Relaxed surfaces of CsTi15B24Sb6 (P-31m)

Miller indices refer to the conventional cell with roughly a = 5.3 Å, c = 24.0 Å. A slab's termination, or an adsorbate's site, needn't be the most stable one. Unless it was free, the lattice is the bulk crystal's, which may come from another functional.

A (10-12) slab (72 B, 3 Cs, 18 Sb and 45 Ti atoms), relaxed in r2SCAN+rVV10 with the first 93 atoms held:
138
Lattice="5.3127 0 0 0 25.7021 0 0 0 34.0053" pbc="T T F"
Sb 3.548 12.151 12.486
Ti 0 21.309 12.702
B 4.427 0.634 12.987
B 0.885 0.65 12.993
Ti 2.656 17.775 12.989
Ti 0 14.293 13.297
B 1.771 22.801 13.274
B 3.542 22.802 13.274
Ti 2.656 2.074 13.539
B 0.885 19.269 13.562
B 4.427 19.268 13.562
B 1.771 15.718 13.843
B 3.542 15.733 13.849
Ti 0 24.295 13.847
Sb 0.891 11.609 13.899
Cs 0 7.909 14.134
Ti 2.656 20.76 14.134
B 1.771 0.085 14.419
B 3.542 0.101 14.425
Sb 4.421 4.21 14.369
Ti 0 17.225 14.421
Ti 2.656 13.744 14.729
B 0.885 22.253 14.706
B 4.427 22.252 14.706
Ti 0 1.525 14.971
B 1.771 18.719 14.994
B 3.542 18.72 14.994
Sb 3.53 11.056 15.341
B 0.885 15.184 15.281
B 4.427 15.169 15.275
Ti 2.656 23.746 15.279
Ti 0 20.211 15.566
Sb 1.765 3.668 15.782
Ti 2.656 16.676 15.853
B 4.427 25.238 15.851
B 0.885 25.254 15.857
B 1.771 21.703 16.138
B 3.542 21.704 16.138
Ti 0 13.195 16.161
Ti 2.656 0.976 16.403
B 0.885 18.171 16.426
B 4.427 18.17 16.426
B 1.771 14.619 16.707
B 3.542 14.635 16.713
Ti 0 23.197 16.711
Sb 0.891 10.503 16.782
Ti 2.656 19.662 16.998
Sb 4.439 3.115 17.223
Ti 0 16.128 17.285
B 1.771 24.689 17.283
B 3.542 24.705 17.289
Ti 2.656 12.646 17.593
B 0.885 21.155 17.57
B 4.427 21.154 17.57
Ti 0 0.427 17.835
B 1.771 17.621 17.858
B 3.542 17.622 17.858
B 0.885 14.086 18.145
B 4.427 14.07 18.139
Ti 2.656 22.648 18.143
Sb 3.548 9.962 18.195
Cs 2.656 6.262 18.43
Ti 0 19.113 18.43
Sb 1.765 2.563 18.665
Ti 2.656 15.578 18.717
B 4.427 24.14 18.715
B 0.885 24.156 18.721
Ti 0 12.097 19.025
B 1.771 20.605 19.002
B 3.542 20.606 19.002
B 0.885 17.073 19.29
B 4.427 17.072 19.29
Ti 2.656 25.58 19.267
Sb 0.874 9.409 19.637
B 1.771 13.521 19.571
B 3.542 13.537 19.577
Ti 0 22.099 19.575
Ti 2.656 18.564 19.862
Sb 4.421 2.021 20.078
Ti 0 15.029 20.149
B 1.771 23.591 20.147
B 3.542 23.607 20.153
B 0.885 20.057 20.434
B 4.427 20.056 20.434
Ti 2.656 11.548 20.457
B 1.771 16.522 20.722
B 3.542 16.523 20.722
Ti 0 25.031 20.699
B 0.885 12.988 21.009
B 4.427 12.972 21.003
Ti 2.656 21.55 21.007
Ti 0 18.015 21.294
Sb 1.783 1.468 21.519
Sb 0.955 14.301 7.852
Ti 2.621 16.328 9.007
Sb 3.576 13.697 9.056
Cs 3.524 10.213 9.285
B 0.859 17.524 9.644
B 4.427 17.496 9.611
Ti 2.648 18.964 10.196
Ti 5.305 15.566 10.33
Sb 0.962 12.851 10.642
B 0.854 20.38 10.777
B 4.45 20.375 10.776
B 1.769 16.893 11.007
B 3.535 16.917 11.004
Ti 2.654 21.862 11.308
Ti 5.31 18.363 11.587
Ti 2.667 14.867 11.836
B 0.852 23.333 11.911
B 4.464 23.328 11.911
B 1.773 19.845 12.153
B 3.535 19.846 12.152
B 0.889 16.292 12.411
B 4.426 16.27 12.396
Ti 2.661 24.847 12.459
Ti 2.652 14.476 21.539
B 4.425 23.032 21.578
B 0.888 23.053 21.592
B 1.777 19.482 21.847
B 3.538 19.482 21.845
B 0.848 15.999 22.084
B 4.461 15.995 22.083
Ti 2.65 24.453 22.141
Ti 0.002 20.965 22.411
Ti 2.658 17.466 22.69
B 1.779 22.418 22.988
B 3.544 22.442 22.984
B 4.458 18.949 23.22
B 0.861 18.953 23.221
Sb 4.364 0.832 23.316
Ti 0.012 23.779 23.645
Ti 2.665 20.378 23.804
B 4.449 21.825 24.346
B 0.882 21.845 24.379
Sb 1.768 0.076 24.823
Ti 2.682 23.045 24.971
Sb 4.377 25.1 26.036

A (10-12) slab (72 B, 3 Cs, 18 Sb and 45 Ti atoms), relaxed in r2SCAN+rVV10 with the first 97 atoms held:
138
Lattice="5.3127 0 0 0 25.7021 0 0 0 34.0335" pbc="T T F"
B 1.771 15.718 12.43
B 3.542 15.733 12.436
Sb 0.891 11.609 12.486
Cs 0 7.909 12.721
Ti 2.656 20.76 12.721
B 1.771 0.085 13.006
B 3.542 0.101 13.012
Ti 0 17.225 13.008
Ti 2.656 13.744 13.316
B 0.885 22.253 13.293
B 4.427 22.252 13.293
Ti 0 1.525 13.558
B 1.771 18.719 13.58
B 3.542 18.72 13.581
Sb 3.53 11.056 13.927
B 0.885 15.184 13.868
B 4.427 15.169 13.862
Ti 2.656 23.746 13.866
Ti 0 20.211 14.153
Sb 1.765 3.668 14.369
Ti 2.656 16.676 14.44
B 4.427 25.238 14.438
B 0.885 25.254 14.444
Ti 0 13.195 14.747
B 1.771 21.703 14.725
B 3.542 21.704 14.725
Ti 2.656 0.976 14.99
B 0.885 18.171 15.013
B 4.427 18.17 15.012
B 1.771 14.619 15.294
B 3.542 14.635 15.3
Ti 0 23.197 15.298
Sb 0.891 10.503 15.369
Ti 2.656 19.662 15.585
Sb 4.439 3.115 15.81
Ti 0 16.128 15.872
B 1.771 24.689 15.87
B 3.542 24.705 15.876
Ti 2.656 12.646 16.18
B 0.885 21.155 16.157
B 4.427 21.154 16.157
Ti 0 0.427 16.422
B 1.771 17.621 16.444
B 3.542 17.622 16.445
B 0.885 14.086 16.732
B 4.427 14.07 16.726
Ti 2.656 22.648 16.73
Sb 3.548 9.962 16.782
Cs 2.656 6.262 17.017
Ti 0 19.113 17.017
Sb 1.765 2.563 17.252
Ti 2.656 15.578 17.304
B 4.427 24.14 17.302
B 0.885 24.156 17.308
Ti 0 12.097 17.612
B 1.771 20.605 17.589
B 3.542 20.606 17.589
B 0.885 17.073 17.877
B 4.427 17.072 17.876
Ti 2.656 25.58 17.854
Sb 0.874 9.409 18.223
B 1.771 13.521 18.158
B 3.542 13.537 18.164
Ti 0 22.099 18.161
Ti 2.656 18.564 18.449
Sb 4.421 2.021 18.665
Ti 0 15.029 18.736
B 1.771 23.591 18.734
B 3.542 23.607 18.74
Ti 2.656 11.548 19.043
B 0.885 20.057 19.021
B 4.427 20.056 19.021
B 1.771 16.522 19.308
B 3.542 16.523 19.309
Ti 0 25.031 19.286
B 0.885 12.988 19.596
B 4.427 12.972 19.59
Ti 2.656 21.55 19.594
Sb 3.548 8.856 19.665
Ti 0 18.015 19.881
Sb 1.783 1.468 20.106
Ti 2.656 14.48 20.168
B 4.427 23.042 20.166
B 0.885 23.058 20.172
Ti 0 10.999 20.476
B 1.771 19.506 20.453
B 3.542 19.507 20.453
B 0.885 15.974 20.741
B 4.427 15.973 20.74
Ti 2.656 24.482 20.718
B 1.771 12.423 21.022
B 3.542 12.439 21.028
Ti 0 21.001 21.026
Ti 2.656 17.466 21.313
Sb 4.421 0.915 21.548
B 1.771 22.493 21.598
B 3.542 22.509 21.604
Cs 3.166 10.761 7.501
Sb 3.708 14.291 7.521
Sb 0.717 13.155 9.033
Ti 5.303 15.865 8.985
B 1.79 16.967 9.65
B 3.518 16.996 9.669
Ti 5.306 18.424 10.224
Ti 2.648 14.973 10.305
Sb 3.599 12.309 10.819
B 1.797 19.824 10.797
B 3.511 19.828 10.794
B 4.423 16.334 11.021
B 0.886 16.359 11.025
Ti 5.31 21.315 11.328
Ti 2.656 17.807 11.624
Ti 0.001 14.322 11.861
B 1.808 22.776 11.928
B 3.509 22.782 11.928
B 0.881 19.297 12.173
B 4.43 19.297 12.174
Ti 0.005 24.298 12.478
Ti 5.311 13.927 21.56
B 0.882 18.933 21.864
B 4.433 18.933 21.866
B 1.805 15.447 22.103
B 3.505 15.449 22.103
Ti 5.306 23.904 22.159
Ti 2.658 20.418 22.428
Ti 0 16.916 22.71
B 0.887 21.896 23.001
B 4.434 21.872 23.004
B 1.802 18.4 23.238
B 3.517 18.406 23.241
Sb 1.704 0.287 23.332
Ti 2.668 23.234 23.664
Ti 0.009 19.831 23.822
B 1.792 21.278 24.363
B 3.538 21.297 24.394
Sb 4.424 25.23 24.843
Ti 0.025 22.497 24.989
Sb 1.717 24.549 26.057

A (11-24) slab (120 B, 5 Cs, 30 Sb and 75 Ti atoms), relaxed in r2SCAN+rVV10 with the first 76 atoms held:
230
Lattice="9.2019 0 0 0 26.2454 0 0 0 28.3733" pbc="T T F"
B 1.534 20.068 12.08
B 4.601 20.068 12.08
B 7.668 20.068 12.08
Sb 0 8.612 12.323
Sb 3.057 8.605 12.307
Sb 6.145 8.605 12.307
B 1.534 1.102 12.73
B 4.601 1.102 12.73
B 7.668 1.102 12.73
Ti 0 2.924 12.892
Ti 3.067 2.924 12.892
Ti 6.135 2.924 12.892
B 0 20.411 12.896
B 3.067 20.411 12.896
B 6.135 20.411 12.896
B 1.534 4.759 13.048
B 4.601 4.759 13.048
B 7.668 4.759 13.048
Ti 1.534 22.246 13.052
Ti 4.601 22.246 13.052
Ti 7.668 22.246 13.052
B 0 24.068 13.214
B 3.067 24.068 13.214
B 6.135 24.068 13.214
Sb 1.544 16.565 13.637
Sb 4.601 16.558 13.621
Sb 7.658 16.565 13.637
B 0 5.102 13.864
B 3.067 5.102 13.864
B 6.135 5.102 13.864
Ti 1.534 6.871 14.05
Ti 4.601 6.871 14.05
Ti 7.668 6.871 14.05
B 1.534 24.425 14.024
B 4.601 24.425 14.024
B 7.668 24.425 14.024
Ti 0 0 14.187
Ti 3.067 0 14.187
Ti 6.135 0 14.187
Cs 0 13.123 14.187
B 1.534 1.82 14.349
B 4.601 1.82 14.349
B 7.668 1.82 14.349
Ti 1.534 19.375 14.324
Ti 4.601 19.374 14.324
Ti 7.668 19.375 14.324
B 0 21.143 14.509
B 3.067 21.143 14.509
B 6.135 21.143 14.509
Sb 1.544 9.68 14.736
Sb 7.658 9.68 14.736
Sb 4.601 9.687 14.752
B 0 2.178 15.159
B 3.067 2.178 15.159
B 6.135 2.178 15.159
Ti 1.534 3.999 15.321
Ti 4.601 3.999 15.321
Ti 7.668 3.999 15.321
B 1.534 21.486 15.325
B 4.601 21.486 15.325
B 7.668 21.486 15.325
B 0 5.835 15.477
B 3.067 5.835 15.477
B 6.135 5.835 15.477
Ti 0 23.322 15.481
Ti 3.067 23.321 15.481
Ti 6.135 23.321 15.481
B 1.534 25.143 15.643
B 4.601 25.143 15.643
B 7.668 25.143 15.643
Sb 0 17.633 16.05
Sb 3.057 17.641 16.066
Sb 6.145 17.641 16.066
B 1.534 6.177 16.293
B 4.601 6.178 16.293
B 7.668 6.177 16.293
Sb 3.002 16.228 7.133
Sb 6.2 16.228 7.133
Ti 1.533 20.346 8.329
Ti 4.601 20.325 8.323
Ti 7.669 20.346 8.329
B 1.533 2.683 8.478
B 4.601 2.682 8.479
B 7.669 2.683 8.478
B 0 21.963 8.486
B 3.072 21.953 8.483
B 6.13 21.953 8.483
Sb 4.601 14.448 8.626
Sb 0 15.309 8.656
B 0 2.955 8.935
B 3.067 2.952 8.937
B 6.135 2.952 8.937
Cs 0 11.002 9.008
B 1.537 22.405 9.121
B 4.601 22.398 9.125
B 7.665 22.405 9.121
Ti 1.59 17.527 9.181
Ti 7.612 17.527 9.181
Ti 1.533 4.709 9.258
Ti 4.601 4.71 9.256
Ti 7.669 4.709 9.258
Ti 0 24.192 9.423
Ti 3.069 24.191 9.425
Ti 6.133 24.191 9.425
Sb 1.543 7.374 9.478
Sb 4.601 7.382 9.473
Sb 7.659 7.374 9.478
Ti 4.601 17.249 9.457
B 0 19.101 9.623
B 3.08 19.121 9.638
B 6.122 19.121 9.638
B 1.534 25.863 9.608
B 4.601 25.866 9.607
B 7.668 25.863 9.608
B 0 0.027 10.292
B 3.068 0.028 10.292
B 6.134 0.028 10.292
B 1.537 19.436 10.438
B 4.601 19.395 10.448
B 7.665 19.436 10.438
Ti 1.535 1.831 10.506
Ti 4.601 1.832 10.508
Ti 7.667 1.831 10.506
B 0 3.673 10.632
B 3.067 3.672 10.63
B 6.135 3.672 10.63
Ti 0 21.218 10.685
Ti 3.068 21.215 10.687
Ti 6.134 21.215 10.687
B 1.535 23.058 10.801
B 4.601 23.058 10.801
B 7.667 23.058 10.801
Sb 2.45 15.584 10.877
Sb 6.752 15.584 10.877
B 1.533 4.03 11.442
B 4.601 4.028 11.442
B 7.668 4.03 11.442
Ti 0 5.82 11.612
Ti 3.071 5.817 11.611
Ti 6.13 5.817 11.611
B 0 23.385 11.61
B 3.068 23.384 11.61
B 6.134 23.384 11.61
Cs 4.601 12.279 11.824
Ti 0 18.316 11.84
Ti 3.062 18.311 11.828
Ti 6.14 18.311 11.828
Ti 1.533 25.185 11.821
Ti 4.601 25.184 11.821
Ti 7.669 25.185 11.821
B 0 0.738 11.938
B 3.068 0.738 11.939
B 6.134 0.738 11.939
B 0 25.508 16.435
B 3.068 25.507 16.434
B 6.134 25.507 16.434
Ti 0 7.929 16.533
Ti 3.062 7.934 16.545
Ti 6.14 7.934 16.545
Cs 4.601 13.967 16.549
Ti 1.533 1.061 16.552
Ti 4.601 1.062 16.552
Ti 7.669 1.061 16.552
B 0 2.861 16.764
B 3.068 2.862 16.763
B 6.134 2.862 16.763
Ti 0 20.426 16.761
Ti 3.071 20.428 16.763
Ti 6.13 20.428 16.763
B 1.533 22.215 16.931
B 4.601 22.217 16.931
B 7.668 22.215 16.931
Sb 2.45 10.661 17.497
Sb 6.752 10.661 17.497
B 1.535 3.188 17.572
B 4.601 3.187 17.572
B 7.667 3.188 17.572
Ti 0 5.028 17.688
Ti 3.068 5.031 17.686
Ti 6.134 5.031 17.686
B 0 22.572 17.741
B 3.067 22.573 17.743
B 6.135 22.573 17.743
B 1.537 6.81 17.935
B 7.665 6.81 17.935
B 4.601 6.851 17.925
Ti 1.535 24.415 17.867
Ti 4.601 24.414 17.865
Ti 7.667 24.415 17.867
B 0 26.218 18.081
B 3.068 26.217 18.081
B 6.134 26.217 18.081
B 3.08 7.125 18.736
B 6.122 7.125 18.736
B 1.534 0.383 18.765
B 4.601 0.379 18.766
B 7.668 0.383 18.765
B 0 7.145 18.75
Ti 3.069 2.055 18.948
Ti 6.133 2.055 18.948
Ti 4.601 8.996 18.916
Sb 1.543 18.871 18.896
Sb 4.601 18.863 18.9
Sb 7.659 18.871 18.896
Ti 0 2.053 18.95
Ti 1.533 21.537 19.115
Ti 4.601 21.535 19.117
Ti 7.669 21.537 19.115
B 4.601 3.847 19.248
Ti 1.59 8.719 19.192
Ti 7.612 8.719 19.192
B 1.537 3.84 19.252
B 7.665 3.84 19.252
Cs 0 15.244 19.365
B 0 23.29 19.439
B 3.067 23.294 19.437
B 6.135 23.294 19.437
Sb 0 10.936 19.718
Sb 4.601 11.798 19.747
B 0 4.282 19.887
B 3.072 4.292 19.89
B 6.13 4.292 19.89
B 1.533 23.562 19.895
B 4.601 23.564 19.895
B 7.669 23.562 19.895
Ti 1.533 5.899 20.045
Ti 4.601 5.921 20.05
Ti 7.669 5.899 20.045
Sb 3.002 10.017 21.24
Sb 6.2 10.017 21.24

A (11-25) slab (120 B, 5 Cs, 30 Sb and 75 Ti atoms), relaxed in r2SCAN+rVV10 with the first 77 atoms held:
230
Lattice="9.2019 0 0 -4.6009 27.4286 0 0 0 27.5658" pbc="T T F"
Cs 0 13.071 11.986
B 0 5.053 12.375
B 3.067 5.053 12.375
B 6.135 5.053 12.375
Ti 1.534 6.832 12.403
Ti 4.601 6.832 12.403
Ti 7.668 6.832 12.403
B -1.534 21.503 12.38
B 1.534 21.503 12.38
B 4.601 21.503 12.38
Ti -3.067 23.344 12.373
Ti 0 23.345 12.372
Ti 3.067 23.344 12.373
B -1.534 25.173 12.372
B 1.534 25.173 12.372
B 4.601 25.173 12.372
Sb -1.544 9.691 12.838
Sb 1.544 9.691 12.838
Sb 4.601 9.699 12.854
Ti 0 0 13.148
Ti 3.067 0 13.148
Ti 6.135 0 13.148
B 1.534 1.827 13.149
B 4.601 1.827 13.149
B 7.668 1.827 13.149
B -3.067 25.601 13.148
B 0 25.601 13.148
B 3.067 25.601 13.148
Sb 0 17.729 13.443
Sb 3.057 17.738 13.458
Sb 6.145 17.738 13.458
B 0 2.255 13.924
B 3.067 2.255 13.924
B 6.135 2.255 13.924
Ti 1.534 4.084 13.924
Ti 4.601 4.084 13.924
Ti 7.668 4.084 13.924
B 0 5.926 13.917
B 3.067 5.926 13.917
B 6.135 5.926 13.917
Ti -3.067 20.597 13.893
Ti 0 20.597 13.893
Ti 3.067 20.597 13.893
B -1.534 22.375 13.921
B 1.534 22.375 13.921
B 4.601 22.375 13.921
Cs 4.601 14.357 14.31
B 1.534 6.34 14.7
B 4.601 6.34 14.7
B 7.668 6.34 14.7
Ti 0 8.118 14.727
Ti 3.067 8.118 14.727
Ti 6.135 8.118 14.727
B -3.067 22.789 14.704
B 0 22.789 14.704
B 3.067 22.789 14.704
Ti -1.534 24.631 14.697
Ti 1.534 24.631 14.697
Ti 4.601 24.631 14.697
B -3.067 26.46 14.696
B 0 26.46 14.696
B 3.067 26.46 14.696
Sb 0 10.986 15.178
Sb 3.057 10.977 15.162
Sb 6.145 10.977 15.162
Ti 1.534 1.286 15.472
Ti 4.601 1.286 15.472
Ti 7.668 1.286 15.472
B 0 3.114 15.473
B 3.067 3.114 15.473
B 6.135 3.114 15.473
B -1.534 26.888 15.472
B 1.534 26.888 15.472
B 4.601 26.888 15.472
Sb -1.544 19.024 15.782
Sb 1.544 19.024 15.782
Sb 4.601 19.016 15.767
Sb -1.5 16.84 6.952
Sb 1.5 16.84 6.952
Sb 1.529 6.659 7.984
Sb 4.601 6.683 7.993
Sb 7.672 6.659 7.984
B -3.07 23.23 8.592
B 0 23.233 8.59
B 3.07 23.23 8.592
Ti -1.534 24.873 8.57
Ti 1.534 24.873 8.57
Ti 4.601 24.873 8.57
B -3.067 26.621 8.639
B 0 26.624 8.64
B 3.067 26.621 8.639
Sb 0 15.199 8.667
Sb 4.601 16.119 8.675
Cs 4.601 11.646 8.839
Ti -3.008 18.431 8.808
Ti 3.008 18.431 8.808
Ti 0 18.127 9.186
B -1.534 27.13 9.21
B 1.534 27.13 9.21
B 4.601 27.131 9.21
Ti 1.534 1.537 9.363
Ti 4.601 1.538 9.362
Ti 7.668 1.537 9.363
B 0 3.214 9.391
B 3.067 3.214 9.391
B 6.135 3.214 9.391
B -1.51 19.843 9.371
B 1.51 19.843 9.371
B 4.601 19.808 9.354
B 1.533 3.729 9.983
B 4.601 3.729 9.982
B 7.668 3.729 9.983
B -3.057 20.338 9.96
B 0 20.292 10.009
B 3.057 20.338 9.96
Ti -1.526 22.144 10.018
Ti 1.526 22.144 10.018
Ti 4.601 22.156 10.017
Ti 0 5.467 10.078
Ti 3.067 5.466 10.077
Ti 6.135 5.466 10.077
B -3.067 23.954 10.117
B 0 23.953 10.116
B 3.067 23.954 10.117
Sb 0 8.345 10.246
Sb 3.058 8.322 10.262
Sb 6.144 8.322 10.262
Sb -2.204 16.594 10.741
Sb 2.204 16.594 10.741
B 0 0.56 10.828
B 3.067 0.56 10.828
B 6.134 0.56 10.828
B -1.533 24.358 10.864
B 1.533 24.358 10.864
B 4.601 24.36 10.864
Ti -3.067 26.175 10.89
Ti 0 26.174 10.89
Ti 3.067 26.175 10.89
Ti -1.537 19.318 11.545
Ti 1.537 19.318 11.545
Ti 4.601 19.319 11.541
B 1.534 0.979 11.608
B 4.601 0.979 11.608
B 7.668 0.979 11.608
B 1.534 4.632 11.591
B 4.601 4.632 11.591
B 7.668 4.632 11.591
B -3.069 21.114 11.558
B 0 21.115 11.585
B 3.069 21.114 11.558
Ti 0 2.802 11.665
Ti 3.067 2.802 11.664
Ti 6.135 2.802 11.664
Ti 0 5.345 16.185
Ti 3.067 5.345 16.184
Ti 6.134 5.345 16.184
B 1.534 7.19 16.234
B 4.601 7.189 16.234
B 7.668 7.19 16.234
B -3.067 23.676 16.241
B 0 23.679 16.242
B 3.067 23.676 16.241
B 1.534 3.515 16.267
B 4.601 3.515 16.267
B 7.668 3.515 16.267
Ti -1.527 21.896 16.251
Ti 1.527 21.896 16.251
Ti 4.601 21.889 16.251
Cs 0 15.425 16.54
B 0 0.297 16.979
B 3.067 0.297 16.979
B 6.135 0.297 16.979
B 0 7.586 17.021
B 3.068 7.587 17.02
B 6.134 7.587 17.02
Ti -1.533 9.4 17.05
Ti 1.533 9.4 17.05
Ti 4.601 9.402 17.047
B -1.533 24.106 17.013
B 1.533 24.106 17.013
B 4.601 24.102 17.014
Ti -3.067 25.916 16.964
Ti 0 25.917 16.963
Ti 3.067 25.916 16.964
B 1.534 0.713 17.724
B 4.601 0.713 17.724
B 7.668 0.713 17.724
Ti 0 2.52 17.829
Ti 3.067 2.52 17.83
Ti 6.135 2.52 17.83
B 1.534 4.355 17.873
B 4.601 4.355 17.874
B 7.668 4.355 17.873
Sb -1.54 12.239 18.195
Sb 1.54 12.239 18.195
Sb 4.601 12.27 18.169
B 0 4.892 18.446
B 3.067 4.892 18.446
B 6.135 4.892 18.446
Ti 1.534 6.542 18.476
Ti 4.601 6.542 18.475
Ti 7.668 6.542 18.476
Sb -3.055 20.596 18.549
Sb 0 20.58 18.547
Sb 3.055 20.596 18.549
Ti -3.064 23.289 18.474
Ti 0 23.289 18.477
Ti 3.064 23.289 18.474
B 0 8.357 18.598
B 3.068 8.356 18.597
B 6.134 8.356 18.597
B -1.533 24.974 18.699
B 1.533 24.974 18.699
B 4.601 24.973 18.697
Cs 4.601 17.133 19.063
B 1.533 1.462 19.236
B 4.601 1.464 19.235
B 7.669 1.462 19.236
B -3.068 25.501 19.239
B 0 25.502 19.241
B 3.068 25.501 19.239
B 1.536 8.803 19.27
B 4.601 8.804 19.267
B 7.666 8.803 19.27
Ti -1.533 27.254 19.277
Ti 1.533 27.254 19.277
Ti 4.601 27.254 19.278
Ti 0 10.315 19.541
Ti 3.071 10.327 19.52
Ti 6.131 10.327 19.52
